Relaxed crystal structures

LiSrAlP2 (P3m1), relaxed in r2SCAN+rVV10:
{"group": "P3m1", "cell": {"a": 4.104, "c": 7.099}, "sites": [["Sr", "1a", 0, 0, 0], ["Li", "1b", "1/3", "2/3", 0.3413], ["Al", "1c", "2/3", "1/3", 0.5751], ["P", "1b", "1/3", "2/3", 0.7015], ["P", "1c", "2/3", "1/3", 0.2512]]}

SrMgCdP2 (P3m1), relaxed in r2SCAN+rVV10:
{"group": "P3m1", "cell": {"a": 4.31, "c": 7.234}, "sites": [["Sr", "1a", 0, 0, 0], ["Mg", "1b", "1/3", "2/3", 0.373], ["Cd", "1c", "2/3", "1/3", 0.633], ["P", "1b", "1/3", "2/3", 0.7432], ["P", "1c", "2/3", "1/3", 0.2613]]}

SrMg5P4 (P-3m1), relaxed in r2SCAN+rVV10:
{"group": "P-3m1", "cell": {"a": 4.213, "c": 13.753}, "sites": [["Sr", "1a", 0, 0, 0], ["Mg", "1b", 0, 0, 0.5], ["Mg", "2d", "1/3", "2/3", 0.1973], ["Mg", "2d", "1/3", "2/3", 0.6661], ["P", "2d", "1/3", "2/3", 0.3896], ["P", "2d", "1/3", "2/3", 0.859]]}

SrMg5Sb2As2 (P-3m1), relaxed in r2SCAN:
{"group": "P-3m1", "cell": {"a": 4.494, "c": 14.637}, "sites": [["Sr", "1a", 0, 0, 0], ["Mg", "1b", 0, 0, 0.5], ["Mg", "2d", "1/3", "2/3", 0.1861], ["Mg", "2d", "1/3", "2/3", 0.6834], ["Sb", "2d", "1/3", "2/3", 0.3865], ["As", "2d", "1/3", "2/3", 0.8683]]}

SrMg5Sb2As2 (P-3m1), relaxed in r2SCAN+rVV10:
{"group": "P-3m1", "cell": {"a": 4.479, "c": 14.579}, "sites": [["Sr", "1a", 0, 0, 0], ["Mg", "1b", 0, 0, 0.5], ["Mg", "2d", "1/3", "2/3", 0.186], ["Mg", "2d", "1/3", "2/3", 0.6836], ["Sb", "2d", "1/3", "2/3", 0.3868], ["As", "2d", "1/3", "2/3", 0.8688]]}

SrMg5As4 (P-3m1), relaxed in r2SCAN:
{"group": "P-3m1", "cell": {"a": 4.338, "c": 14.154}, "sites": [["Sr", "1a", 0, 0, 0], ["Mg", "1b", 0, 0, 0.5], ["Mg", "2d", "1/3", "2/3", 0.197], ["Mg", "2d", "1/3", "2/3", 0.6678], ["As", "2d", "1/3", "2/3", 0.3901], ["As", "2d", "1/3", "2/3", 0.8607]]}

SrMg5As4 (P-3m1), relaxed in r2SCAN+rVV10:
{"group": "P-3m1", "cell": {"a": 4.327, "c": 14.099}, "sites": [["Sr", "1a", 0, 0, 0], ["Mg", "1b", 0, 0, 0.5], ["Mg", "2d", "1/3", "2/3", 0.1968], ["Mg", "2d", "1/3", "2/3", 0.668], ["As", "2d", "1/3", "2/3", 0.3902], ["As", "2d", "1/3", "2/3", 0.8611]]}

SrMg5As4 (P2/m), relaxed in r2SCAN+rVV10:
{"group": "P2/m", "cell": {"a": 7.643, "b": 4.354, "c": 14.802, "beta": 101.46}, "sites": [["Sr", "1d", 0.5, 0, 0], ["Sr", "1b", 0, 0.5, 0], ["As", "2m", 0.8867, 0, 0.1377], ["As", "2n", 0.383, 0.5, 0.1307], ["Mg", "2m", 0.2385, 0, 0.1864], ["Mg", "2n", 0.7378, 0.5, 0.1917], ["Mg", "2m", 0.9738, 0, 0.3273], ["Mg", "2n", 0.4521, 0.5, 0.3175], ["As", "2m", 0.3237, 0, 0.3725], ["As", "2n", 0.8052, 0.5, 0.377], ["Mg", "2m", 0.6812, 0, 0.4529]]}

SrMg5As4 (P2/m), relaxed in r2SCAN+rVV10:
{"group": "P2/m", "cell": {"a": 7.522, "b": 4.32, "c": 7.09, "beta": 89.13}, "sites": [["Sr", "1a", 0, 0, 0], ["Mg", "1e", 0.5, 0.5, 0], ["As", "2m", 0.3463, 0, 0.2374], ["As", "2n", 0.829, 0.5, 0.2613], ["Mg", "2m", 0.3348, 0, 0.6281], ["Mg", "2n", 0.8283, 0.5, 0.6403]]}
